Relaxed structures from a DFT study of the reaction Si-C + HCl → Si-Cl + H-C of one molecule with one Si-C bond in hydrogenated amorphous silicon carbonitride (SiCN:H) with 39% H (modelled as Si36N22C28H54)

They can include metastable forms, forms that only their symmetry keeps from distorting, and reference structures, such as a clean host or a free molecule. Many lattices were held, and may come from another functional. Learned potentials proposed many of the starting structures, and made any amorphous part.

A cell of the film after the reaction (28 C, 1 Cl, 55 H, 22 N and 36 Si atoms), relaxed in r2SCAN+rVV10:
142
Lattice="11.5693 0.2679 -0.4327 0.2692 11.4984 0.0281 -0.4302 0.0328 11.6362" pbc="T T T"
Si 4.582 1.396 -0.115
H 5.578 8.009 0.121
H 8.14 3.271 0.215
Si 8.731 0.871 0.332
C 5.366 6.984 0.441
N 4.931 3.041 0.478
H 0.321 3.472 0.526
C 7.981 10.763 0.512
H 0.433 5.423 0.598
H 11.353 8.492 0.694
H 8.714 9.962 0.67
C 0.12 2.435 0.789
H 3.503 9.81 0.78
C 7.921 2.499 0.971
Si 3.385 3.723 1.011
Si 3.65 6.846 1.141
C 0.676 8.868 1.134
H 4.814 10.855 1.118
Si 1.722 1.557 1.228
H 10.971 2.756 1.172
H 6.105 6.716 1.204
Si 0.297 10.697 1.216
C 5.062 0.298 1.304
C 10.128 0.329 1.587
Si 6.252 3.087 1.638
H 8.563 2.775 1.828
H 10.653 1.244 1.884
N 1.727 11.463 1.866
H 6.491 4.508 2
C 3.337 5.246 2.016
Si 6.94 11.063 2.019
C 2.866 2.441 2.318
H 4 8.973 2.372
H 11.505 6.894 2.468
H 4.251 5.1 2.621
C 3.407 8.069 2.553
Si 4.274 1.275 2.672
Si 1.586 8.474 2.734
N 6.202 9.82 3.008
N 7.773 0.42 3.119
N 5.68 2.246 3.075
H 6.763 9.001 3.24
H 9.601 9.825 3.318
Si 9.671 11.308 3.284
C 0.859 6.918 3.411
Si 2.079 5.515 3.461
Si 2.049 11.363 3.551
H 5.568 6.822 3.751
N 1.367 9.811 3.832
Si 2.052 2.688 3.95
N 1.112 4.139 3.924
C 3.573 0.112 3.975
Si 6.825 1.456 4.118
Si 4.225 7.368 4.117
N 0.995 1.303 4.167
Si 5.245 10.402 4.366
H 0.605 7.045 4.473
H 10.738 5.763 4.676
N 3.274 5.952 4.701
H 1.194 9.513 4.781
N 10.551 11.748 4.828
Si 11.339 1.637 4.931
N 7.649 2.744 4.87
N 10.455 3.133 4.877
H 6.951 3.495 4.91
H 10.399 8.579 4.971
H 5.391 4.483 5.066
C 5.825 0.389 5.236
Si -0.058 4.253 5.238
C 4.639 8.827 5.281
H 8.509 5.662 5.416
Si 4.104 1.102 5.534
C 3.181 2.817 5.497
Si 3.993 4.585 5.571
H 8.843 9.162 5.559
Si 8.967 3.238 5.841
C 9.892 9.037 5.829
H 3.758 9.104 5.878
H 5.402 8.481 5.997
H 6.44 0.196 6.118
Si 10.842 10.603 6.188
C 8.641 5.02 6.293
H 1.087 8.623 6.313
H 1.799 10.262 6.308
N 0.874 4.243 6.707
H 9.966 8.33 6.663
N 0.702 1.494 6.836
C 1.037 9.621 6.775
Si 1.86 2.825 6.924
H 1.409 5.101 6.854
H 7.714 5.053 6.88
H 9.441 5.454 6.906
N 3.799 0.346 7.044
H 4.512 10.925 7.112
N 3.97 5.014 7.242
H 7.87 8.847 7.294
N 8.94 2.436 7.405
H 4.066 5.994 7.492
C 10.677 11.457 7.885
H 6.601 0.315 8.045
H 5.444 3.02 8.024
H 9.306 3.136 8.057
N 7.797 11.393 8.101
Si 8.88 0.961 8.329
Si 0.338 0.851 8.382
C 2.766 2.67 8.549
Si 4.252 3.814 8.454
H 2.994 8.701 8.469
Si 1.766 9.55 8.481
Si 7.87 9.718 8.475
Si 3.311 0.851 8.594
H 0.811 6.114 8.764
C 2.075 11.315 8.973
H -0.229 4.743 9.192
H 10.881 6.672 9.202
Cl 6.044 9.059 9.258
H 5.555 1.449 9.448
Si 10.903 10.328 9.386
C 0.151 5.71 9.538
H 9.568 8.289 9.451
N 0.14 2.156 9.591
C 9.297 9.341 9.612
H 4.567 4.489 9.729
N 0.649 8.891 9.685
C 4.731 0.847 9.847
H 5.393 11.335 10.023
H 8.374 2.507 10.105
Si 1.741 2.707 10.125
C 8.91 1.546 10.174
Si 10.726 1.789 10.481
H 8.936 9.405 10.641
H 3.579 9.502 10.742
Si 1.882 11.285 10.79
C -0.011 11.254 11.104
N 1.968 4.082 11.193
Si 1.041 5.551 11.156
H 5.074 6.353 11.217
C 2.296 1.392 11.323
Si 1.357 8.534 11.276
H 6.905 10.524 11.311
C 2.733 9.753 11.392
N 1.997 6.948 11.499

A cell of the film after the gas was taken out (28 C, 54 H, 22 N and 36 Si atoms), relaxed in r2SCAN+rVV10:
140
Lattice="11.5693 0.2679 -0.4327 0.2692 11.4984 0.0281 -0.4302 0.0328 11.6362" pbc="T T T"
C 7.876 11.137 0.088
Si 8.82 1.052 0.289
H 8.277 3.467 0.259
C 5.378 6.962 0.309
N 4.963 3.049 0.368
H 0.403 3.523 0.542
H 0.48 5.425 0.553
H 11.42 8.52 0.698
H 3.565 9.803 0.679
C 0.188 2.479 0.753
Si 3.416 3.738 0.922
C 8.018 2.661 0.965
H 11.022 2.771 1.123
Si 3.677 6.85 1.056
H 6.146 6.874 1.085
C 0.734 8.902 1.103
H 4.786 10.881 1.054
C 5.053 0.316 1.214
Si 1.768 1.569 1.166
Si 0.352 10.733 1.171
C 10.171 0.355 1.53
Si 6.277 3.143 1.533
Si 6.981 11.086 1.79
N 1.788 11.48 1.819
H 10.714 1.248 1.869
H 8.584 2.911 1.882
H 6.429 4.575 1.912
C 3.363 5.256 1.94
C 2.906 2.465 2.248
H 4.065 8.973 2.287
H 11.564 6.918 2.397
H 4.279 5.105 2.538
C 3.469 8.072 2.472
Si 4.313 1.304 2.582
Si 1.656 8.488 2.687
N 6.279 9.836 2.826
N 7.79 0.422 2.939
N 5.721 2.27 2.953
H 6.872 9.047 3.091
Si 9.685 11.316 3.203
H 9.631 9.828 3.27
Si 2.116 5.52 3.407
C 0.911 6.934 3.357
Si 2.118 11.37 3.499
H 5.631 6.791 3.646
N 1.461 9.815 3.799
C 3.652 0.126 3.887
Si 2.086 2.695 3.885
N 1.139 4.146 3.885
Si 6.874 1.482 3.974
Si 4.297 7.357 4.021
N 1.04 1.299 4.116
Si 5.343 10.418 4.223
H 7.318 3.659 4.252
H 0.637 7.063 4.414
N 7.724 2.806 4.636
N 3.336 5.951 4.63
N 10.271 0.261 4.742
H 10.763 5.752 4.659
H 1.166 9.533 4.721
Si 11.375 1.615 4.879
N 10.498 3.117 4.892
H 5.446 4.447 4.957
C 5.912 0.417 5.144
Si -0.021 4.247 5.221
H 9.521 8.688 5.233
C 4.747 8.838 5.151
Si 4.163 1.1 5.446
C 3.227 2.808 5.421
Si 4.062 4.569 5.482
H 8.58 5.626 5.536
H 3.868 9.135 5.743
Si 8.958 3.165 5.77
H 5.511 8.499 5.869
H 8.338 9.805 5.936
H 6.514 0.257 6.046
C 9.331 9.36 6.076
H 1.532 10.166 6.211
Si 10.659 10.664 6.211
H 0.795 8.545 6.304
C 8.67 4.91 6.36
N 0.937 4.24 6.667
C 0.794 9.552 6.747
N 0.738 1.477 6.779
H 1.491 5.088 6.8
N 3.814 0.321 6.935
Si 1.905 2.809 6.854
H 7.732 4.938 6.928
H 9.473 5.254 7.021
H 9.306 8.752 6.987
H 4.508 10.892 6.993
N 8.53 2.13 7.155
N 4.068 4.974 7.162
H 7.565 2.466 7.293
H 4.179 5.947 7.427
H 5.498 2.932 7.947
H 7.184 11.044 7.945
C 10.636 11.536 7.9
Si 0.335 0.873 8.335
H 2.89 8.678 8.293
Si 8.814 0.959 8.401
Si 4.32 3.76 8.366
Si 1.671 9.538 8.394
Si 3.298 0.813 8.484
C 2.816 2.649 8.467
H 0.76 6.102 8.692
N 7.759 11.368 8.718
H 11.26 5.046 8.756
C 2.055 11.298 8.879
H 10.882 6.734 9.192
H 9.28 8.649 9.175
H 5.58 1.149 9.308
Si 10.912 10.389 9.425
N 0.19 2.203 9.511
C 0.119 5.737 9.499
H 4.656 4.427 9.639
N 0.624 8.921 9.663
C 4.673 0.737 9.759
H 6.661 9.316 9.845
Si 1.787 2.728 10.037
C 9.409 9.403 9.967
H 5.171 11.176 9.984
H 8.519 2.695 10.067
Si 7.779 10.271 10.101
C 9 1.709 10.159
Si 10.8 1.87 10.425
H 3.583 9.496 10.625
Si 1.912 11.3 10.709
H 9.67 8.845 10.872
N 2.008 4.107 11.1
Si 1.059 5.566 11.085
C 0.05 11.325 11.074
H 6.351 0.225 11.223
C 2.315 1.413 11.242
H 5.106 6.195 11.212
Si 1.374 8.554 11.224
C 2.763 9.762 11.302
Si 4.152 1.432 11.42
N 2.013 6.965 11.428
H 5.092 7.956 11.439

A cell of the film with the gas or its products, at a minimum along the reaction's path (28 C, 1 Cl, 55 H, 22 N and 36 Si atoms), relaxed in r2SCAN+rVV10:
142
Lattice="11.2074 -0.1609 0 -0.1613 11.5685 -0.4409 -0.002 -0.445 11.0987" pbc="T T T"
C 5.541 8.303 -0.26
C 1.085 7.965 -0.116
Si 3.718 2.091 -0.036
H 0.134 8.467 0.117
N 3.318 3.777 0.204
N 8.09 6.769 0.219
N 6.544 10.913 0.238
C 5.61 2.331 0.336
Si 4.653 6.807 0.395
Si 7.433 5.203 0.552
H 6.27 0.252 0.72
N 5.687 5.401 0.688
H 10.075 10.562 0.687
H 1.634 7.788 0.802
N 9.067 10.517 0.808
Si 2.864 10.976 0.832
H 8.57 7.236 0.983
Si 5.803 9.601 0.999
Si 4.854 3.938 1.061
H 5.873 1.755 1.233
N 3.191 1.141 1.314
H 0.644 11.197 1.413
N 4.298 10.186 1.658
H 3.104 8.061 1.842
H 0.366 2.097 1.884
C 3.726 7.174 1.946
N 7.066 9.059 2.033
C 1.431 10.677 1.965
H 1.142 9.622 2.059
H 9.161 4.539 2.235
C 8.066 4.584 2.198
H 3.088 6.313 2.173
H 7.692 3.568 2.391
Si 8.569 9.834 2.356
H 0.548 4.647 2.47
H 6.916 8.198 2.554
H 10.465 10.969 2.597
H 9.527 8.736 2.676
C 4.254 3.572 2.761
H 4.389 7.351 2.79
Si 3.497 1.868 2.922
H 3.516 4.346 3.006
H 7.715 5.221 3.019
H 5.774 1.196 3.31
Si 0.49 2.454 3.324
Si 4.49 10.678 3.328
N 0.578 4.172 3.366
H 5.033 3.616 3.523
H 1.384 7.156 3.685
Si 1.617 11.337 3.716
C 4.82 0.917 3.779
H 5.842 7.404 3.859
N 8.503 10.811 3.903
H 9.446 2.119 4.006
C 2.018 1.679 4.083
H 3.962 6.053 4.144
N 10.331 1.663 4.235
N 3.003 10.466 4.244
Si 10.248 -0.072 4.344
N 5.845 10.042 4.291
H 9.472 5.516 4.612
H 7.206 1.869 4.677
C 1.419 6.77 4.714
Si 0.617 5.07 4.839
N 0.253 11.089 4.825
H 5.215 4.632 4.905
Si 5.786 8.421 4.946
Si 7.152 11.04 5.012
Si 3.227 6.744 5.199
H 0.842 7.48 5.323
H 8.238 8.17 5.308
C 10.079 5.138 5.444
Si 5.036 1.234 5.596
C 6.893 1.322 5.576
Si 2.253 2.483 5.822
H 9.651 4.181 5.765
C 4.081 8.336 5.765
N 1.59 4.108 5.914
C 7.37 7.916 5.934
Si 3.438 10.126 5.876
H 7.366 4.518 6.036
H 7.319 6.822 6.021
Si 4.942 4.329 6.327
H 9.973 5.844 6.271
C 4.066 2.608 6.422
H 9.56 1.871 6.559
N 4.713 -0.132 6.704
C 3.743 5.761 6.812
H 0.213 2.121 6.857
C 6.763 4.112 6.86
C 7.329 10.616 6.906
Si 0.772 -0.171 6.975
C 1.166 1.634 7.109
Si 7.27 2.305 7.113
C 2.093 10.375 7.143
Si 2.149 4.951 7.323
H 1.648 9.389 7.303
Si 4.235 7.463 7.389
H 10.178 9.679 7.439
C 9.018 1.834 7.512
H 1.198 6.102 7.537
Si 7.231 8.822 7.563
C 10.37 10.744 7.639
H 7.021 4.705 7.744
Si 5.887 -0.21 7.999
N 5.71 8.089 8.027
Si 8.871 0.086 8.218
H 9.552 2.451 8.245
H -0.082 5.855 8.239
Si 4.483 2.237 8.255
C 6.18 1.558 8.447
N 2.072 3.933 8.734
H 0.732 8.691 8.732
H 10.816 10.756 8.65
Si 1.609 2.231 8.799
N 3.3 8.075 8.767
Si 2.985 10.986 8.75
N 4.682 3.819 8.932
Cl 10.038 5.6 8.953
C 4.799 10.551 8.966
H 6.958 6.193 9.169
H 9.15 8.532 9.239
C 3.158 1.283 9.323
H 5.6 4.055 9.295
C 8.077 8.772 9.329
H 7.927 4.011 9.361
Si 4.837 8.742 9.36
H 3.312 6.577 9.637
Si 1.873 8.569 9.669
H 0.491 2.055 9.768
Si 3.327 4.287 9.884
C 8.396 0.409 10.053
Si 6.999 1.817 10.126
Si 7.23 7.277 10.148
H 5.179 -0.397 10.278
C 7.902 3.487 10.325
N 2.401 10.138 10.261
N 3.463 5.873 10.364
H 9.298 0.882 10.481
H 8.967 3.276 10.518
Si 8.032 10.341 10.519
H 0.832 6.546 10.556

A cell of the film with the gas or its products, at a minimum along the reaction's path (28 C, 1 Cl, 55 H, 22 N and 36 Si atoms), relaxed in r2SCAN+rVV10:
142
Lattice="11.2074 -0.1609 0 -0.1613 11.5685 -0.4409 -0.002 -0.445 11.0987" pbc="T T T"
C 5.54 8.376 -0.301
C 0.993 7.963 -0.215
Si 3.839 2.153 -0.016
Cl 0.444 3.746 0.012
N 8.157 6.859 0.106
H 0.069 8.484 0.08
N 3.478 3.858 0.152
N 6.505 10.974 0.166
C 5.714 2.409 0.354
Si 4.69 6.882 0.39
Si 7.506 5.295 0.471
H 6.294 0.333 0.737
N 5.763 5.5 0.685
H 1.532 7.648 0.673
H 10.03 10.67 0.663
N 9.025 10.562 0.77
Si 2.849 11.046 0.804
H 8.618 7.336 0.876
Si 5.781 9.67 0.958
Si 4.959 4.023 1.062
H 6.022 1.843 1.243
N 3.233 1.206 1.287
H 0.628 11.303 1.381
N 4.273 10.241 1.624
H 3.035 8.08 1.722
H 0.389 2.045 1.873
C 3.699 7.236 1.907
C 1.408 10.759 1.922
N 7.024 9.119 2.001
H 1.112 9.704 1.986
H 9.284 4.601 2.086
C 8.191 4.681 2.096
H 3.087 6.352 2.119
H 7.796 3.681 2.325
Si 8.546 9.855 2.319
H 0.532 4.657 2.48
H 6.853 8.272 2.538
H 9.457 8.711 2.618
H 10.388 10.8 2.56
C 4.302 3.628 2.743
H 4.286 7.478 2.789
Si 3.515 1.926 2.892
H 7.899 5.343 2.921
H 3.571 4.412 2.979
H 5.773 1.225 3.3
Si 0.477 2.453 3.281
Si 4.465 10.72 3.302
N 0.483 4.177 3.375
H 5.059 3.658 3.53
H 1.278 7.198 3.689
C 4.811 0.958 3.758
H 9.417 2.005 3.816
H 5.771 7.441 3.838
N 8.462 10.801 3.89
C 2.031 1.731 4.026
Si 1.772 -0.188 4.114
N 10.299 1.586 4.114
H 3.849 6.107 4.136
N 2.982 10.508 4.213
Si 10.221 -0.139 4.282
N 5.801 10.076 4.274
H 7.172 1.916 4.658
C 1.315 6.803 4.715
N 0.24 11.046 4.742
Si 0.551 5.081 4.85
H 5.1 4.715 4.918
H 9.419 5.7 4.899
Si 5.718 8.456 4.927
Si 7.11 11.074 4.987
Si 3.126 6.789 5.206
H 0.722 7.495 5.329
H 8.166 8.198 5.271
Si 5.004 1.28 5.576
C 6.861 1.36 5.551
H 9.578 4.093 5.63
C 10.043 5.082 5.557
Si 2.249 2.552 5.74
C 4.01 8.382 5.75
N 1.579 4.163 5.904
H 7.292 4.521 5.924
C 7.305 7.957 5.911
Si 3.393 10.183 5.857
H 0.148 1.905 6.025
H 7.249 6.865 6.018
Si 4.873 4.393 6.345
C 4.023 2.65 6.401
H 9.505 1.922 6.516
H 10.03 5.536 6.555
N 4.665 -0.076 6.686
C 0.966 1.66 6.72
C 6.722 4.159 6.791
C 3.655 5.821 6.83
Si 0.712 -0.151 6.894
C 7.271 10.672 6.88
Si 7.22 2.355 7.084
C 2.047 10.465 7.127
H 1.601 9.481 7.308
H 10.081 9.708 7.268
Si 2.054 5 7.352
Si 4.172 7.523 7.378
C 8.974 1.88 7.472
H 0.684 2.293 7.549
Si 7.174 8.886 7.524
C 10.305 10.752 7.542
H 7.029 4.783 7.638
H 1.046 6.07 7.609
Si 5.834 -0.148 7.982
N 5.652 8.167 8
Si 8.833 0.129 8.166
Si 4.404 2.303 8.233
H 9.523 2.486 8.202
C 6.122 1.619 8.433
H 10.746 10.679 8.55
H 0.682 8.794 8.706
N 4.707 3.92 8.819
N 2.097 3.962 8.767
N 3.25 8.146 8.759
Si 2.909 11.079 8.758
C 4.729 10.634 8.949
H 6.94 6.271 9.105
H 0.361 1.634 9.155
H 5.642 4.092 9.179
H 9.124 8.618 9.163
H 7.952 4.107 9.264
Si 4.789 8.818 9.336
C 8.05 8.846 9.268
C 3.093 1.383 9.409
Si 1.515 2.481 9.477
H 3.319 6.676 9.647
Si 1.815 8.631 9.645
Si 3.419 4.387 9.845
C 8.398 0.469 10.006
Si 7.027 1.893 10.076
Si 7.223 7.354 10.084
C 7.931 3.578 10.226
H 5.151 -0.337 10.265
N 3.507 5.956 10.349
H 0.686 6.61 10.349
N 2.341 10.2 10.25
H 9.313 0.934 10.419
H 8.996 3.36 10.417
Si 8.006 10.402 10.472

A cell of the film after the reaction (28 C, 1 Cl, 55 H, 22 N and 36 Si atoms), relaxed in r2SCAN+rVV10:
142
Lattice="11.2074 -0.1609 0 -0.1613 11.5685 -0.4409 -0.002 -0.445 11.0987" pbc="T T T"
C 5.561 8.365 -0.289
C 1.009 7.928 -0.212
Si 3.836 2.139 -0.003
Cl 0.495 3.692 0.104
N 8.171 6.844 0.114
H 0.085 8.446 0.086
N 3.49 3.846 0.165
N 6.535 10.963 0.194
C 5.716 2.388 0.365
Si 4.711 6.87 0.407
Si 7.52 5.282 0.489
H 6.294 0.314 0.726
N 5.777 5.484 0.705
H 1.548 7.606 0.674
H 10.059 10.588 0.653
N 9.05 10.543 0.767
Si 2.861 11.022 0.81
H 8.631 7.324 0.883
Si 5.803 9.655 0.973
Si 4.968 4.006 1.075
N 3.23 1.184 1.294
H 6.028 1.821 1.252
H 0.631 11.214 1.369
N 4.293 10.229 1.633
H 3.048 8.073 1.718
C 3.714 7.235 1.918
C 1.424 10.705 1.921
H 0.168 2.009 1.991
N 7.052 9.1 2.017
H 1.163 9.642 2.005
H 9.303 4.607 2.109
C 8.209 4.675 2.114
H 3.105 6.35 2.133
H 7.826 3.669 2.341
Si 8.552 9.877 2.323
H 0.574 4.666 2.517
H 10.42 11.171 2.518
H 6.881 8.26 2.564
H 9.538 8.805 2.644
C 4.294 3.614 2.751
H 4.292 7.488 2.803
Si 3.495 1.916 2.894
H 7.905 5.333 2.938
H 3.565 4.404 2.974
H 5.754 1.231 3.302
Si 4.467 10.716 3.309
Si 0.411 2.475 3.367
N 0.452 4.198 3.41
H 5.04 3.641 3.547
H 1.278 7.179 3.71
Si 1.595 11.362 3.662
C 4.798 0.954 3.767
H 5.793 7.438 3.837
N 8.474 10.847 3.871
C 2 1.724 4.008
H 3.853 6.089 4.135
H 9.433 2.19 4.216
N 2.979 10.504 4.22
Si 10.216 -0.028 4.323
N 5.811 10.075 4.276
N 10.315 1.706 4.389
H 7.164 1.914 4.656
C 1.327 6.796 4.741
N 0.219 11.03 4.726
H 5.123 4.714 4.919
Si 0.542 5.086 4.89
H 9.416 5.713 4.938
Si 5.736 8.451 4.928
Si 7.121 11.079 4.984
Si 3.14 6.775 5.21
H 8.187 8.204 5.277
H 0.747 7.5 5.354
Si 5.005 1.274 5.582
C 6.863 1.359 5.555
C 10.047 5.125 5.616
Si 2.247 2.528 5.72
C 4.031 8.366 5.749
H 9.578 4.145 5.752
N 1.554 4.126 5.931
H 7.302 4.521 5.94
C 7.323 7.956 5.912
Si 3.403 10.164 5.858
H 7.272 6.864 6.014
Si 4.883 4.384 6.342
C 4.028 2.648 6.396
H 9.55 1.944 6.561
H 10.054 5.63 6.589
N 4.666 -0.085 6.693
C 6.728 4.154 6.802
C 3.66 5.804 6.83
Si 0.73 -0.217 6.864
C 1.218 1.545 6.891
C 7.283 10.669 6.88
H 0.331 2.163 7.028
Si 7.228 2.349 7.09
C 2.058 10.405 7.128
H 1.647 9.408 7.313
H 10.09 9.698 7.314
Si 2.057 4.982 7.363
Si 4.187 7.506 7.381
C 8.982 1.885 7.496
Si 7.188 8.88 7.527
C 10.32 10.752 7.54
H 1.059 6.064 7.602
H 7.031 4.775 7.653
H 1.85 1.582 7.772
Si 5.842 -0.157 7.986
N 5.667 8.155 8.004
Si 8.845 0.127 8.17
Si 4.408 2.296 8.24
H 9.493 2.489 8.255
C 6.127 1.611 8.438
H 10.779 10.72 8.543
H 0.693 8.77 8.719
N 4.707 3.909 8.829
N 2.091 3.978 8.799
N 3.268 8.124 8.766
Si 2.916 11.054 8.766
C 4.742 10.621 8.957
H 0.27 1.775 9.092
H 6.956 6.259 9.111
H 5.643 4.082 9.187
H 9.139 8.609 9.164
H 7.963 4.093 9.283
Si 4.804 8.802 9.344
C 8.065 8.835 9.271
C 3.083 1.369 9.43
Si 1.476 2.505 9.485
H 3.344 6.663 9.662
Si 1.83 8.604 9.653
Si 3.425 4.378 9.863
C 8.405 0.456 10.011
Si 7.031 1.88 10.086
Si 7.24 7.341 10.09
C 7.94 3.562 10.244
H 5.159 -0.346 10.273
H 0.702 6.579 10.344
N 2.357 10.172 10.257
H 9.317 0.925 10.426
H 9.004 3.339 10.436
N 3.529 5.945 10.368
Si 8.025 10.392 10.478

A cell of the film with the gas or its products, at a minimum along the reaction's path (28 C, 1 Cl, 55 H, 22 N and 36 Si atoms), relaxed in r2SCAN+rVV10:
142
Lattice="11.2505 -0.0813 -0.3651 -0.0861 11.3931 0.3412 -0.3669 0.3356 11.7494" pbc="T T T"
Si 7.321 0.263 -0.163
H 9.25 2.793 0.004
C 9.519 3.858 0.036
Si 10.939 8.042 0.097
H 0.167 5.888 0.254
Si 3.994 6.319 0.343
Si 2.475 8.687 0.308
Si 5.481 8.99 0.34
H 9.252 9.623 0.457
N 9.446 8.647 0.667
N 0.968 9.279 0.85
Si 8.143 7.503 0.913
H 9.619 4.145 1.083
N 0.006 6.487 1.063
N 2.658 7.173 1.074
H 6.017 5.146 1.22
N 3.907 9.517 1.174
H 3.912 10.582 1.189
Cl 4.588 1.152 1.316
C 5.169 5.663 1.686
C 6.589 8.329 1.651
H 8.735 0.094 1.779
H 9.648 6.187 2.01
C 7.567 11.374 1.976
Si 1.343 6.703 2.129
H 7.154 0.804 2.16
H 4.603 4.89 2.227
N 8.725 6.556 2.254
Si 0.91 9.535 2.553
H 9.294 9.356 2.749
Si 5.743 7.037 2.838
Si 7.058 9.779 2.812
H -0.054 10.622 2.786
H 10.973 4.591 2.98
N 0.515 7.945 3.098
Si 3.938 9.233 3.075
H 2.263 1.024 3.215
N 2.109 5.657 3.233
H 4.194 2.921 3.391
N 2.393 9.859 3.401
H 9.699 1.045 3.563
H 9.374 4.138 3.556
H 1.755 4.765 3.572
N 4.204 7.579 3.59
C 8.633 9.204 3.621
C 5.436 10.118 3.749
C 10.437 4.167 3.831
Si 8.595 7.339 3.828
H 5.275 11.203 3.753
H 10.769 3.135 3.956
N 6.917 6.955 4.135
C 1.942 0.883 4.255
H 0.934 1.301 4.346
H 5.308 2.024 4.416
C 4.453 2.715 4.436
Si 3.032 6.543 4.434
C 9.36 0.623 4.515
H 8.305 0.896 4.644
H 6.045 4.915 4.624
Si 0.312 7.97 4.815
H 5.516 9.764 4.786
Si 9.522 10.16 4.924
Si 1.796 10.492 4.926
H 6.546 6.875 5.077
C 10.018 6.954 5.095
H 9.924 1.112 5.32
Si 3.005 1.955 5.291
C 0.086 9.809 5.307
Si 4.965 4.244 5.359
Si 10.502 5.166 5.406
N 1.898 7.464 5.382
N 1.89 3.231 5.56
N 3.613 5.367 5.572
H 0.979 2.86 5.824
H 8.244 4.54 6.089
C 9.24 4.455 6.548
Si 2.285 4.592 6.498
H 7.894 9.232 6.516
C 8.974 9.454 6.576
C 2.429 9.983 6.607
H 9.44 3.385 6.716
N 0.728 5.251 6.704
H 5.026 10.708 6.672
H 6.394 2.945 6.799
Si 9.883 7.813 6.822
N 3.546 1.341 6.867
C 5.57 3.643 7.029
Si 2.11 8.081 6.98
H 6.736 6.039 7.107
Si 0.619 9.992 7.126
Si 3.743 10.989 7.383
H 8.882 0.538 7.543
H 0.653 5.946 7.452
H 4.247 7.432 7.629
C 0.418 8.226 7.786
Si 4.202 2.675 7.864
H 6.391 8.307 7.953
Si 6.328 4.985 8.098
N 9.024 6.996 8.132
Si 9.275 10.529 8.064
C 2.997 4.131 8.155
Si 9.233 5.25 8.226
C 3.307 7.412 8.202
H 6.39 11.146 8.403
H 2.125 3.773 8.73
C -0.102 10.673 8.71
H 10.528 4.95 8.914
N 6.019 8.537 8.875
N 3.883 10.417 9.016
H 6.028 1.801 9.091
H 7.969 3.414 9.112
C 7.81 4.504 9.126
Si 3.568 5.682 9.085
H 0.186 11.638 9.135
N 5.305 5.795 9.242
C 4.96 1.869 9.332
Si 6.583 10.108 9.444
Si 3.518 8.751 9.532
Si 0.433 8.975 9.495
C 8.395 9.738 9.496
H 2.08 0.904 9.57
Si 8.85 7.911 9.642
Si 5.92 7.234 10.03
H 4.885 2.521 10.214
N 10.52 8.146 10.161
N 1.97 8.959 10.34
H 8.9 10.217 10.336
Si 4.217 11.626 10.253
C 2.61 0.773 10.526
C 2.928 5.448 10.839
H 8.29 0.449 10.909
Si 7.751 5.068 10.907
H 1.83 5.501 10.87
C 7.636 6.987 10.889
H 2.689 1.735 11.034
C 4.51 7.969 11.006
H 3.199 4.408 11.078
C 5.73 10.747 11.06
H 6.624 2.011 11.34
H 10.122 4.292 11.29
H 1.891 11.525 11.48
H 6.52 4.558 11.56
